Relaxed point defects in Er2S2Te (Pnma)

Each is one defect in a periodic cell, named by the atoms that it adds and removes. Nearby atoms may have rearranged, and its site needn't be the most stable one. Unless it was free, the lattice is the bulk crystal's, which may come from another functional.

One S vacancy (Er24S23Te12, charge +2), loosely relaxed in r2SCAN+rVV10:
59
Lattice="0 0 10.7548 11.1898 0 0 0 11.5774 0" pbc="T T T"
Er 9.149 0.97 0.126
Er 9.128 4.831 0.202
Er 9.137 8.683 0.195
S 7.01 2.874 0.632
S 6.881 6.758 0.603
S 7.014 10.642 0.622
S 10.75 2.891 1.312
S 10.758 10.621 1.308
S 10.705 6.757 1.39
Er 5.484 4.839 1.887
Er 5.485 8.681 1.882
Er 5.676 0.969 1.967
Te 2.723 0.942 2.051
Te 2.511 4.786 2.1
Te 2.51 8.686 2.096
Er 0.084 0.97 3.168
Te 8.113 4.843 3.28
Te 8.108 8.678 3.28
Er 11.055 4.808 3.511
Er 11.053 8.706 3.506
Te 8.425 0.969 3.716
S 5.114 2.9 3.972
S 5.112 6.756 3.971
S 5.112 10.612 3.974
S 1.277 6.757 4.745
S 1.153 2.79 4.819
S 1.151 10.723 4.814
Er 3.493 4.847 5.141
Er 3.495 8.654 5.139
Er 3.466 0.962 5.161
Er 7.393 3.026 5.596
Er 7.664 6.755 5.616
Er 7.394 10.483 5.593
S 9.856 4.813 5.993
S 9.86 8.679 5.988
S 5.999 0.97 6.774
S 5.984 4.893 6.807
S 5.983 8.614 6.807
Er 0.066 6.75 7.22
Er 0.173 3.053 7.38
Er 0.17 10.446 7.374
Te 3.092 2.894 7.453
Te 3.01 6.751 7.462
Te 3.089 10.602 7.454
Te 8.662 2.823 8.526
Te 8.665 10.714 8.505
Te 8.634 6.756 8.672
Er 5.714 2.893 8.901
Er 5.667 6.757 8.889
Er 5.718 10.622 8.891
S 0.48 0.96 9.264
S 0.468 4.834 9.36
S 0.469 8.664 9.357
S 4.372 0.97 10.163
S 4.289 4.805 10.159
S 4.29 8.714 10.157
Er 2.135 2.894 10.513
Er 2.07 6.746 10.544
Er 2.135 10.605 10.514

One Te vacancy (Er24S24Te11, charge +2), loosely relaxed in r2SCAN+rVV10:
59
Lattice="0 0 10.7548 11.1898 0 0 0 11.5774 0" pbc="T T T"
Er 9.106 0.968 0.207
Er 9.144 4.831 0.234
Er 9.142 8.684 0.234
S 6.891 2.851 0.617
S 6.931 6.749 0.601
S 6.892 10.645 0.619
S 10.815 2.82 1.402
S 10.749 6.753 1.4
S 10.815 10.684 1.403
Er 5.512 4.823 1.862
Er 5.514 8.673 1.859
Er 5.547 0.959 1.982
Te 2.554 4.723 2.044
Te 2.556 8.772 2.046
Te 8.143 0.978 3.325
Te 8.139 4.805 3.3
Te 8.14 8.721 3.3
Er 11.042 0.965 3.497
Er 11.115 4.812 3.477
Er 11.115 8.694 3.477
S 5.043 2.832 3.934
S 5.04 10.669 3.934
S 5.134 6.752 3.954
S 1.37 2.8 4.675
S 1.337 6.754 4.711
S 1.375 10.712 4.673
Er 3.542 4.836 5.13
Er 3.536 8.67 5.129
Er 3.592 0.962 5.297
Er 7.68 2.898 5.646
Er 7.665 6.756 5.599
Er 7.684 10.615 5.646
S 9.875 0.959 5.989
S 9.926 4.806 5.967
S 9.929 8.691 5.968
S 6.054 4.798 6.766
S 6.06 8.708 6.766
S 6.024 0.962 6.857
Er 0.102 2.882 7.209
Er 0.124 6.752 7.213
Er 0.1 10.625 7.207
Te 3.077 6.748 7.435
Te 3.051 2.909 7.488
Te 3.05 10.59 7.492
Te 8.65 2.918 8.677
Te 8.685 6.765 8.667
Te 8.65 10.608 8.675
Er 5.732 6.75 8.845
Er 5.675 2.899 8.913
Er 5.675 10.601 8.917
S 0.43 0.96 9.339
S 0.447 4.845 9.322
S 0.448 8.653 9.327
S 4.308 4.848 10.128
S 4.307 8.653 10.127
Er 1.967 2.97 10.415
Er 1.965 10.535 10.42
S 3.974 0.964 10.543
Er 2.106 6.751 10.499

One Er vacancy (Er23S24Te12, charge -3), relaxed in r2SCAN+rVV10:
59
Lattice="0 0 10.7548 11.1898 0 0 0 11.5774 0" pbc="T T T"
Er 9.102 4.828 0.247
Er 9.106 8.68 0.251
Er 9.242 0.961 0.384
S 6.877 2.908 0.641
S 6.874 6.755 0.612
S 6.876 10.6 0.642
S 10.727 3.015 1.285
S 10.729 10.492 1.291
S 10.702 6.754 1.381
Er 5.471 0.968 1.944
Er 5.467 4.822 1.903
Er 5.466 8.694 1.906
Te 2.518 4.831 2.039
Te 2.519 8.658 2.042
Te 2.448 0.95 2.095
Te 8.204 0.977 3.312
Te 8.103 4.834 3.321
Te 8.101 8.686 3.325
Er 11.076 4.708 3.468
Er 11.078 8.799 3.475
S 5.097 2.901 3.991
S 5.089 6.755 3.979
S 5.094 10.609 3.993
S 1.252 6.755 4.716
S 1.351 2.971 4.776
S 1.346 10.545 4.778
Er 3.351 0.965 5.058
Er 3.443 4.782 5.128
Er 3.441 8.723 5.128
Er 7.738 2.844 5.621
Er 7.669 6.753 5.63
Er 7.743 10.668 5.622
S 9.885 4.811 5.989
S 9.884 8.683 5.99
S 9.885 0.96 6.085
S 6.098 0.964 6.797
S 6.088 4.81 6.791
S 6.094 8.697 6.791
Er 0.121 2.875 7.211
Er 0.125 6.749 7.223
Er 0.12 10.625 7.213
Te 3.087 6.749 7.41
Te 3.099 2.857 7.463
Te 3.097 10.64 7.461
Te 8.691 2.881 8.729
Te 8.677 6.763 8.674
Te 8.689 10.631 8.73
Er 5.726 6.756 8.849
Er 5.735 2.879 8.881
Er 5.735 10.63 8.882
S 0.51 4.853 9.281
S 0.506 8.652 9.283
S 0.497 0.959 9.356
S 4.309 4.836 10.126
S 4.31 8.68 10.129
S 4.326 0.967 10.163
Er 2.045 2.878 10.527
Er 2.078 6.753 10.462
Er 2.051 10.622 10.526

One Er vacancy (Er23S24Te12, charge -2, atomic moments summing to 0.7 μB), loosely relaxed in r2SCAN+rVV10:
59
Lattice="0 0 10.7548 11.1898 0 0 0 11.5774 0" pbc="T T T"
Er 9.113 4.831 0.247
Er 9.124 8.677 0.251
Er 9.261 0.961 0.362
S 6.888 2.897 0.649
S 6.881 6.747 0.616
S 6.893 10.609 0.658
S 10.735 3.013 1.291
S 10.736 10.498 1.29
S 10.712 6.756 1.387
Er 5.451 0.969 1.938
Er 5.466 4.811 1.895
Er 5.472 8.684 1.898
Te 2.517 4.823 2.042
Te 2.522 8.651 2.042
Te 2.423 0.954 2.102
Te 8.224 0.946 3.302
Te 8.102 4.802 3.317
Te 8.103 8.681 3.318
Er 11.086 4.71 3.475
Er 11.088 8.796 3.476
S 5.099 2.898 3.985
S 5.095 6.754 3.975
S 5.11 10.625 3.979
S 1.264 6.756 4.717
S 1.355 2.97 4.781
S 1.354 10.544 4.778
Er 3.346 0.975 5.055
Er 3.449 4.791 5.131
Er 3.459 8.735 5.127
Er 7.661 6.742 5.643
Er 7.716 2.828 5.664
Er 7.734 10.645 5.655
S 9.874 4.809 5.986
S 9.881 8.685 5.984
S 9.86 0.966 6.063
S 6.086 0.956 6.811
S 6.083 4.811 6.795
S 6.088 8.694 6.795
Er 0.118 2.882 7.207
Er 0.124 6.753 7.216
Er 0.122 10.629 7.203
Te 3.088 6.768 7.417
Te 3.094 2.856 7.471
Te 3.097 10.656 7.467
Te 8.686 2.906 8.727
Te 8.676 6.767 8.668
Te 8.691 10.634 8.72
Er 5.729 2.887 8.892
Er 5.722 6.76 8.859
Er 5.731 10.636 8.895
S 0.495 0.956 9.338
S 0.495 4.846 9.273
S 0.504 8.653 9.275
S 4.307 4.84 10.127
S 4.312 8.69 10.13
S 4.315 0.977 10.167
Er 2.071 6.749 10.449
Er 2.033 2.885 10.51
Er 2.044 10.62 10.514

One interstitial Er atom (Er25S24Te12, charge +3), relaxed in r2SCAN+rVV10:
61
Lattice="0 0 10.7548 11.1898 0 0 0 11.5774 0" pbc="T T T"
Er 9.09 0.967 0.222
Er 9.101 4.83 0.226
Er 9.069 8.689 0.248
S 6.812 2.88 0.594
S 6.874 6.718 0.599
S 6.869 10.621 0.595
S 10.681 2.892 1.343
S 10.682 6.781 1.332
S 10.683 10.599 1.33
Er 5.438 0.92 1.761
Er 5.442 4.845 1.769
Er 5.483 8.669 1.813
Te 2.426 0.782 2.013
Te 2.422 5.018 2.008
Te 2.497 8.681 1.992
Te 7.979 0.964 3.299
Te 7.989 4.828 3.304
Te 8.122 8.687 3.273
Er 10.86 0.776 3.455
Er 10.866 5.04 3.468
Er 11.059 8.702 3.468
Er 2.646 2.904 3.734
S 5.136 6.858 3.867
S 5.136 10.483 3.866
S 5.199 2.892 3.984
S 0.404 2.904 4.716
S 1.231 6.809 4.738
S 1.246 10.596 4.736
Er 3.357 8.665 5.01
Er 4.244 0.649 5.479
Er 4.298 5.099 5.499
Er 7.859 2.889 5.621
Er 7.776 6.834 5.642
Er 7.759 10.536 5.637
S 9.771 0.855 6.025
S 9.779 4.936 6.04
S 9.855 8.686 5.983
S 6.096 8.673 6.794
S 6.299 0.952 6.922
S 6.334 4.826 6.941
Te 2.947 2.883 6.982
Er 0.086 6.771 7.223
Er 0.085 10.608 7.214
Er 11.142 2.898 7.338
Te 3.068 6.822 7.444
Te 3.063 10.495 7.452
Te 8.576 2.905 8.719
Te 8.679 6.804 8.714
Te 8.678 10.59 8.708
Er 5.616 2.879 8.867
Er 5.731 6.787 8.882
Er 5.728 10.555 8.872
S 0.485 0.973 9.279
S 0.479 4.814 9.288
S 0.462 8.684 9.277
S 4.178 0.972 10.044
S 4.18 4.789 10.052
S 4.286 8.669 10.116
Er 2.038 6.81 10.388
Er 2.038 10.555 10.392
Er 1.944 2.891 10.503

S in place of one Er atom (Er23S25Te12, charge +1), loosely relaxed in r2SCAN+rVV10:
60
Lattice="0 0 10.7548 11.1898 0 0 0 11.5774 0" pbc="T T T"
Er 9.16 0.971 0.301
Er 9.139 4.816 0.273
Er 9.08 8.696 0.269
S 6.956 2.913 0.636
S 6.857 6.76 0.567
S 6.886 10.637 0.622
S 10.721 6.773 1.34
S 10.817 2.868 1.432
S 10.715 10.591 1.436
Er 5.432 8.637 1.722
Er 5.492 4.824 1.867
Er 5.579 1.072 2.008
Te 2.525 4.798 2.017
Te 2.504 8.677 2.064
Te 2.61 0.819 2.319
Te 8.14 4.921 3.287
Te 7.968 8.741 3.32
Te 8.219 1.014 3.357
Er 11.069 4.842 3.505
Er 10.952 8.639 3.492
Er 11.126 0.985 3.654
S 5.235 3.022 3.896
S 5.055 6.766 3.947
S 5.532 10.444 3.855
S 3.758 11.496 4.399
S 1.247 6.779 4.711
S 1.257 3.021 4.799
S 1.026 10.444 4.851
Er 3.554 4.721 5.017
Er 3.484 8.781 4.998
Er 7.639 2.951 5.615
Er 7.59 6.776 5.631
Er 7.787 10.662 5.736
S 9.82 4.831 6.009
S 9.762 8.629 6.013
S 9.904 0.982 6.085
S 5.997 4.812 6.799
S 5.997 8.77 6.803
S 6.255 0.98 6.896
Er 0.088 2.918 7.244
Er 0.07 6.749 7.204
Te 3.046 6.764 7.349
Er 0.049 10.586 7.305
Te 3.117 2.438 7.459
Te 3.068 11.15 7.471
Te 8.715 2.914 8.728
Te 8.663 6.75 8.702
Er 5.684 6.775 8.818
Te 8.681 10.613 8.753
Er 5.782 2.881 8.906
Er 5.74 10.686 8.89
S 0.55 4.807 9.277
S 0.543 8.707 9.294
S 0.436 0.961 9.453
S 4.277 4.802 10.04
S 4.214 8.75 10.003
S 4.306 1.015 10.333
Er 2.068 2.928 10.462
Er 2.093 6.765 10.452
Er 2.041 10.632 10.557

S in place of one Er atom (Er23S25Te12, charge -1), loosely relaxed in r2SCAN+rVV10:
60
Lattice="0 0 10.7548 11.1898 0 0 0 11.5774 0" pbc="T T T"
Er 9.106 4.817 0.246
Er 9.104 8.689 0.246
Er 9.121 0.966 0.273
S 6.934 2.871 0.623
S 6.863 6.753 0.579
S 6.932 10.637 0.623
S 10.722 6.753 1.332
S 10.724 2.899 1.391
S 10.727 10.607 1.391
Er 5.486 4.797 1.861
Er 5.489 8.715 1.86
Er 5.449 0.969 2.05
Te 2.514 4.846 1.996
Te 2.521 8.647 1.996
Te 2.515 0.96 2.079
Te 8.184 0.979 3.307
Te 8.117 4.856 3.283
Te 8.115 8.669 3.285
Er 11.039 4.86 3.451
Er 11.04 8.633 3.455
Er 11.175 0.962 3.555
S 5.188 2.983 3.906
S 5.1 6.757 3.931
S 5.183 10.523 3.908
S 1.246 3.068 4.716
S 1.275 6.749 4.713
S 1.244 10.434 4.715
Er 3.512 4.766 4.962
Er 3.518 8.738 4.976
Er 7.651 2.902 5.599
Er 7.7 6.751 5.619
Er 7.641 10.61 5.591
S 9.896 0.954 5.995
S 9.859 4.815 5.986
S 9.856 8.664 5.986
S 2.464 0.96 6.317
S 6.097 4.823 6.789
S 6.095 8.684 6.784
S 6.162 0.966 6.868
Er 0.165 2.829 7.206
Er 0.092 6.742 7.217
Er 0.155 10.652 7.203
Te 3.089 6.74 7.352
Te 3.161 2.981 7.503
Te 3.155 10.518 7.512
Te 8.766 2.912 8.697
Te 8.678 6.758 8.688
Te 8.759 10.61 8.694
Er 5.726 6.751 8.82
Er 5.847 2.838 8.882
Er 5.841 10.667 8.887
S 0.523 0.96 9.319
S 0.501 4.819 9.305
S 0.494 8.681 9.304
S 4.305 4.769 10.045
S 4.302 8.729 10.038
S 4.347 0.967 10.165
Er 2.077 6.754 10.422
Er 2.072 2.857 10.534
Er 2.065 10.648 10.537

S in place of one Er atom (Er23S25Te12, charge -3), loosely relaxed in r2SCAN+rVV10:
60
Lattice="0 0 10.7548 11.1898 0 0 0 11.5774 0" pbc="T T T"
Er 9.623 1.021 0.377
Er 8.94 4.854 0.359
Er 8.967 8.651 0.387
S 6.864 2.877 0.715
S 6.824 6.75 0.681
S 6.833 10.601 0.718
S 10.972 3.268 0.949
S 10.72 10.351 1.287
S 10.575 6.729 1.444
Er 5.306 0.97 1.86
Er 5.407 4.792 1.943
Er 5.416 8.693 1.946
Te 2.328 0.957 2.013
Te 2.48 4.874 1.975
Te 2.47 8.623 1.987
S 9.783 1.738 2.883
Er 10.987 4.553 3.38
Te 7.996 4.788 3.43
Te 8.043 8.708 3.451
Er 11.033 8.704 3.462
Te 7.715 0.867 3.672
S 4.895 2.881 3.913
S 4.945 10.641 3.921
S 5.042 6.76 3.979
S 1.238 6.689 4.685
S 1.284 10.503 4.746
S 1.334 2.975 4.769
Er 3.186 0.953 4.946
Er 3.366 8.705 5.042
Er 3.367 4.796 5.051
Er 7.779 6.733 5.725
Er 7.882 2.868 5.858
Er 7.932 10.575 5.934
S 9.934 4.804 6.005
S 9.95 8.637 6.047
S 9.943 0.933 6.153
S 6.211 4.795 6.871
S 6.221 8.679 6.889
S 6.274 0.943 6.974
Er 0.215 2.888 7.225
Er 0.237 6.73 7.222
Er 0.215 10.59 7.247
Te 3.218 6.763 7.332
Te 3.215 2.839 7.371
Te 3.199 10.629 7.374
Te 8.793 2.921 8.823
Te 8.773 6.749 8.776
Er 5.821 2.856 8.914
Er 5.805 6.746 8.869
Er 5.807 10.618 8.928
Te 8.792 10.6 8.871
S 0.73 4.878 9.11
S 0.663 8.632 9.218
S 0.619 0.947 9.312
S 4.313 0.953 10.108
S 4.365 4.82 10.104
S 4.343 8.67 10.119
Er 2.204 2.925 10.42
Er 2.228 6.753 10.35
Er 2.132 10.588 10.471

S in place of one Er atom (Er23S25Te12, charge -2, atomic moments summing to 0.7 μB), loosely relaxed in r2SCAN+rVV10:
60
Lattice="0 0 10.7548 11.1898 0 0 0 11.5774 0" pbc="T T T"
Er 9.621 1.008 0.298
Er 8.932 4.886 0.353
Er 8.96 8.657 0.381
S 6.883 2.852 0.715
S 6.827 6.751 0.683
S 6.823 10.606 0.698
S 10.862 3.275 1.067
S 10.734 10.35 1.253
S 10.591 6.758 1.44
Er 5.269 0.965 1.83
Er 5.433 4.787 1.939
Er 5.418 8.693 1.935
Te 2.29 0.961 2.021
Te 2.498 4.874 1.982
Te 2.484 8.637 1.995
S 9.849 1.422 2.917
Er 11.044 4.701 3.436
Te 8.048 4.758 3.417
Te 8.045 8.751 3.44
Er 11.043 8.736 3.457
Te 7.7 0.839 3.614
S 4.948 2.854 3.909
S 4.959 10.661 3.912
S 5.077 6.754 3.977
S 1.267 6.733 4.702
S 1.295 10.517 4.748
S 1.332 2.997 4.755
Er 3.189 0.957 4.953
Er 3.409 4.791 5.064
Er 3.387 8.709 5.055
Er 7.766 6.729 5.712
Er 7.884 2.86 5.866
S 9.936 4.826 6.016
S 9.945 8.641 6.039
Er 7.915 10.573 5.956
S 9.927 0.944 6.147
S 6.203 4.789 6.852
S 6.204 8.679 6.874
S 6.266 0.944 6.965
Er 0.217 2.899 7.219
Er 0.232 6.74 7.24
Er 0.213 10.592 7.237
Te 3.207 6.751 7.346
Te 3.205 2.84 7.376
Te 3.191 10.629 7.377
Te 8.786 2.94 8.809
Te 8.759 6.769 8.762
Er 5.814 2.851 8.917
Er 5.797 6.739 8.869
Er 5.789 10.615 8.925
Te 8.784 10.592 8.853
S 0.701 4.865 9.166
S 0.658 8.638 9.219
S 0.612 0.963 9.311
S 4.282 0.954 10.101
S 4.368 4.808 10.111
S 4.338 8.664 10.115
Er 2.179 2.922 10.44
Er 2.226 6.759 10.363
Er 2.129 10.584 10.466

Te in place of one Er atom (Er23S24Te13, charge +1), loosely relaxed in r2SCAN+rVV10:
60
Lattice="0 0 10.7548 11.1898 0 0 0 11.5774 0" pbc="T T T"
Er 9.109 4.826 0.244
Er 9.108 8.693 0.243
Er 9.131 0.97 0.265
S 6.911 2.891 0.649
S 6.88 6.755 0.587
S 6.907 10.614 0.65
S 10.731 2.9 1.383
S 10.723 6.762 1.354
S 10.731 10.616 1.383
Er 5.484 0.973 1.946
Er 5.486 4.841 1.857
Er 5.483 8.68 1.868
Te 2.539 0.964 2.105
Te 2.528 4.824 2.059
Te 2.524 8.672 2.056
Te 8.174 0.97 3.306
Te 8.117 4.863 3.284
Te 8.115 8.654 3.281
Er 11.062 4.842 3.474
Er 11.061 8.675 3.479
Er 11.148 0.971 3.551
S 5.117 6.753 3.944
S 5.235 2.945 3.995
S 5.238 10.557 4.003
S 1.283 6.761 4.733
S 1.24 2.988 4.782
S 1.252 10.54 4.787
Er 3.499 4.828 5.031
Er 3.494 8.659 5.033
Te 3.8 0.946 5.636
Er 7.698 2.96 5.57
Er 7.68 6.752 5.636
Er 7.704 10.549 5.576
S 9.869 0.958 6.005
S 9.854 4.842 5.988
S 9.856 8.659 5.987
S 6.058 0.954 6.824
S 6.087 4.828 6.796
S 6.091 8.666 6.801
Er 0.071 2.904 7.234
Er 0.108 6.75 7.234
Er 0.073 10.596 7.238
Te 3.083 6.74 7.399
Te 3.117 2.999 7.452
Te 3.117 10.476 7.46
Te 8.655 2.894 8.678
Te 8.693 6.765 8.697
Te 8.65 10.647 8.674
Er 5.729 6.742 8.833
Er 5.735 2.928 8.953
Er 5.735 10.555 8.955
S 0.507 0.964 9.299
S 0.506 4.793 9.304
S 0.503 8.71 9.301
S 4.305 0.959 10.126
S 4.275 4.816 10.114
S 4.273 8.664 10.114
Er 2.063 6.753 10.486
Er 2.04 2.856 10.569
Er 2.035 10.659 10.575

Te in place of one Er atom (Er23S24Te13, charge -1), loosely relaxed in r2SCAN+rVV10:
60
Lattice="0 0 10.7548 11.1898 0 0 0 11.5774 0" pbc="T T T"
Er 9.091 8.695 0.249
Er 9.08 0.962 0.285
Er 9.09 4.818 0.252
S 6.923 2.864 0.626
S 6.897 6.751 0.596
S 6.918 10.639 0.628
S 10.71 6.756 1.336
S 10.708 2.891 1.394
S 10.715 10.613 1.395
Er 5.485 4.803 1.875
Er 5.484 8.703 1.876
Er 5.426 0.969 2.042
Te 2.502 4.847 1.999
Te 2.505 8.645 1.993
Te 2.49 0.961 2.069
Te 8.151 0.975 3.313
Te 8.108 4.846 3.297
Te 8.111 8.674 3.294
Er 11.018 4.888 3.428
Er 11.023 8.61 3.435
Er 11.123 0.962 3.52
S 5.169 2.99 3.911
S 5.097 6.753 3.926
S 5.169 10.518 3.91
S 1.214 3.112 4.698
S 1.278 6.75 4.721
S 1.214 10.395 4.694
Er 3.5 4.799 4.97
Er 3.504 8.706 4.97
Er 7.65 2.899 5.612
Er 7.727 6.752 5.64
Er 7.647 10.61 5.604
Te 2.645 0.959 6
S 9.892 0.955 5.984
S 9.867 4.826 5.989
S 9.869 8.656 5.989
S 6.127 4.834 6.796
S 6.127 8.675 6.792
S 6.177 0.963 6.886
Er 0.163 2.835 7.213
Er 0.11 6.742 7.231
Er 0.155 10.652 7.21
Te 3.112 6.751 7.362
Te 3.155 3.134 7.542
Te 3.156 10.357 7.545
Te 8.762 2.906 8.705
Te 8.701 6.762 8.702
Te 8.757 10.615 8.701
Er 5.753 6.751 8.833
Er 5.834 2.852 8.887
Er 5.831 10.647 8.889
S 0.544 0.962 9.3
S 0.496 4.825 9.323
S 0.492 8.677 9.321
S 4.329 0.965 10.144
S 4.333 4.803 10.095
S 4.335 8.692 10.092
Er 2.105 6.752 10.423
Er 2.071 2.866 10.529
Er 2.064 10.641 10.53

Te in place of one Er atom (Er23S24Te13, charge -3), relaxed in r2SCAN+rVV10:
60
Lattice="0 0 10.7548 11.1898 0 0 0 11.5774 0" pbc="T T T"
Er 9.701 1.026 0.263
Er 8.857 4.876 0.388
Er 8.885 8.651 0.421
S 6.851 2.861 0.721
S 6.776 6.756 0.677
S 6.8 10.607 0.721
S 10.888 3.351 0.901
S 10.722 10.297 1.188
S 10.499 6.745 1.474
Er 5.249 0.965 1.831
Er 5.375 4.789 1.926
Te 2.443 4.896 1.93
Te 2.429 8.617 1.936
Er 5.372 8.698 1.933
Te 2.271 0.966 1.97
Te 10.097 1.42 3.18
Er 10.965 4.608 3.369
Te 7.966 4.773 3.43
Er 10.997 8.725 3.427
Te 7.998 8.735 3.468
Te 7.541 0.846 3.749
S 4.822 2.878 3.848
S 5.005 6.763 3.938
S 4.818 10.634 3.854
S 1.235 6.716 4.658
S 1.251 10.5 4.743
S 1.342 3.025 4.771
Er 3.137 0.958 4.912
Er 3.359 4.809 5.017
Er 3.312 8.702 4.994
Er 7.827 6.727 5.735
Er 7.963 2.866 5.854
S 9.952 4.83 5.995
S 9.957 8.635 6.036
Er 7.961 10.565 5.971
S 9.936 0.934 6.316
S 6.258 4.792 6.861
S 6.267 8.68 6.9
S 6.328 0.945 7.018
Er 0.249 2.916 7.234
Er 0.272 6.741 7.203
Te 3.252 2.837 7.336
Te 3.261 6.768 7.287
Er 0.242 10.576 7.254
Te 3.232 10.632 7.33
Te 8.816 2.974 8.825
Er 5.833 6.743 8.841
Te 8.805 6.763 8.792
Er 5.85 2.851 8.897
Er 5.822 10.626 8.923
Te 8.813 10.571 8.89
S 0.795 4.888 9.055
S 0.728 8.625 9.161
S 0.666 0.959 9.288
S 4.295 0.959 10.082
S 4.376 4.813 10.075
S 4.35 8.672 10.088
Er 2.291 6.757 10.288
Er 2.2 2.947 10.395
Er 2.163 10.578 10.429

Er in place of one S atom (Er25S23Te12, charge +1), loosely relaxed in r2SCAN+rVV10:
60
Lattice="0 0 10.7548 11.1898 0 0 0 11.5774 0" pbc="T T T"
Er 9.209 0.97 0.236
Er 9.124 4.856 0.339
Er 9.12 8.658 0.347
S 6.902 6.747 0.635
S 7.008 2.854 0.695
S 7 10.64 0.696
S 10.696 2.874 1.47
S 10.692 6.748 1.475
S 10.685 10.625 1.481
Er 5.527 0.956 1.869
Er 5.439 4.861 1.873
Er 5.434 8.632 1.878
Te 2.559 0.976 1.981
Te 2.479 4.844 2.025
Te 2.476 8.68 2.025
Te 8.083 4.876 3.322
Te 8.083 8.595 3.319
Er 11.185 0.97 3.438
Er 11.063 4.823 3.506
Er 11.061 8.698 3.5
Te 8.287 0.959 3.803
S 4.869 2.891 3.825
S 4.882 10.608 3.832
S 5.037 6.75 3.937
S 1.303 2.887 4.748
S 1.303 6.759 4.752
S 1.306 10.623 4.753
Er 3.283 0.961 5.058
Er 3.365 4.892 5.072
Er 3.36 8.616 5.069
Er 6.909 3.154 5.307
Er 6.93 10.336 5.306
Er 7.888 6.749 5.757
S 9.969 4.831 6.018
S 9.959 8.707 6.01
Er 8.867 0.952 6.834
S 6.204 0.953 6.86
S 6.097 4.94 6.899
S 6.096 8.561 6.905
Er 0.329 2.974 7.26
Er 0.161 6.77 7.285
Er 0.334 10.545 7.261
Te 3.245 2.874 7.394
Te 3.103 6.752 7.437
Te 3.249 10.624 7.396
Te 8.802 3.01 8.722
Te 8.802 10.499 8.734
Te 8.728 6.76 8.771
Er 5.74 6.747 8.928
Er 5.801 2.91 8.953
Er 5.801 10.578 8.953
S 0.543 0.974 9.327
S 0.539 4.839 9.345
S 0.545 8.701 9.349
S 4.382 0.956 10.134
S 4.319 4.786 10.142
S 4.319 8.7 10.145
Er 2.131 2.908 10.477
Er 2.126 6.762 10.476
Er 2.155 10.613 10.471

Er in place of one S atom (Er25S23Te12, charge +3), relaxed in r2SCAN+rVV10:
60
Lattice="0 0 10.7548 11.1898 0 0 0 11.5774 0" pbc="T T T"
Er 8.892 4.866 0.429
Er 8.886 8.647 0.427
Er 8.352 0.962 0.704
S 6.705 2.958 0.671
S 6.854 6.753 0.675
S 6.703 10.548 0.67
S 10.382 2.806 1.476
S 10.542 6.755 1.461
S 10.385 10.707 1.469
Te 2.188 0.961 1.664
Er 5.19 0.966 1.919
Te 2.382 4.808 1.881
Er 5.348 4.874 1.934
Er 5.347 8.638 1.934
Te 2.384 8.677 1.883
Te 8.002 4.796 3.445
Er 10.984 4.852 3.444
Te 8 8.727 3.441
Er 10.984 8.656 3.441
Er 10.904 0.962 3.513
Te 7.882 0.968 3.57
S 4.857 2.87 3.819
S 4.858 10.639 3.817
S 4.991 6.756 3.928
S 1.26 2.892 4.601
S 1.26 10.621 4.597
S 1.257 6.759 4.679
Er 3.299 0.966 4.927
Er 3.348 4.838 4.936
Er 3.346 8.67 4.935
Er 7.861 6.758 5.743
Er 7.943 2.909 5.828
Er 7.938 10.599 5.828
S 9.991 4.841 6.035
S 9.983 8.654 6.036
S 10.03 0.96 6.113
S 6.359 0.965 6.901
S 6.333 4.79 6.872
S 6.323 8.717 6.867
Er 0.313 2.993 7.148
Er 0.306 10.504 7.146
Te 3.26 2.863 7.249
Te 3.258 6.749 7.284
Er 0.278 6.752 7.28
Te 3.248 10.632 7.254
Er 5.911 2.898 8.783
Er 5.911 6.754 8.801
Te 8.867 6.758 8.813
Er 5.907 10.613 8.781
Te 8.984 2.842 8.922
Te 8.98 10.679 8.923
S 0.758 4.767 9.226
S 0.765 8.732 9.222
S 4.431 0.965 10.012
S 4.455 4.881 10.043
S 4.455 8.635 10.042
Er 2.573 3.044 10.203
Er 2.566 10.455 10.209
Er 2.31 6.749 10.31
Er 11.023 0.981 10.381

Er in place of one S atom (Er25S23Te12, charge +5), loosely relaxed in r2SCAN+rVV10:
60
Lattice="0 0 10.7548 11.1898 0 0 0 11.5774 0" pbc="T T T"
Er 9.139 4.871 0.259
Er 9.15 8.631 0.261
S 7.086 2.859 0.546
S 7.094 10.653 0.529
S 6.891 6.753 0.644
S 10.735 2.892 1.218
S 10.746 10.615 1.217
S 10.7 6.755 1.509
Er 5.702 0.966 1.841
Er 5.502 4.826 1.886
Er 5.505 8.686 1.875
Te 2.785 0.958 2.055
Te 2.52 4.729 2.217
Te 2.519 8.761 2.212
Er 0.116 0.97 2.852
Te 8.127 4.813 3.286
Te 8.127 8.713 3.278
Er 11.059 4.845 3.585
Er 11.058 8.67 3.575
Te 8.397 0.974 3.681
S 5.013 2.872 3.905
S 5.018 10.635 3.911
S 5.202 6.752 3.964
S 1.366 6.759 4.8
S 0.77 2.584 4.945
S 0.714 10.95 4.944
Er 3.331 0.972 5.15
Er 3.619 4.951 5.188
Er 3.633 8.553 5.18
Er 7.107 3.077 5.484
Er 7.13 10.437 5.478
Er 7.751 6.756 5.643
Er 10.005 0.998 6.015
S 9.888 4.895 6.024
S 9.895 8.566 6.012
S 5.954 0.968 6.75
S 5.995 4.945 6.849
S 5.995 8.57 6.842
Er 0.103 6.744 7.27
Te 3.125 2.913 7.405
Te 3.111 10.587 7.394
Er 0.301 3.35 7.581
Te 3.027 6.753 7.551
Er 0.285 10.156 7.555
Te 8.696 2.808 8.312
Te 8.702 10.732 8.27
Te 8.639 6.761 8.715
Er 5.726 2.902 8.88
Er 5.727 10.609 8.861
Er 5.67 6.76 8.952
S 0.478 0.965 9.105
S 0.507 4.945 9.542
S 0.498 8.56 9.53
S 4.356 0.964 10.113
S 4.288 4.777 10.201
S 4.285 8.74 10.195
Er 2.179 10.59 10.544
Er 2.181 2.916 10.555
Er 9.193 0.964 10.654
Er 2.139 6.755 10.707
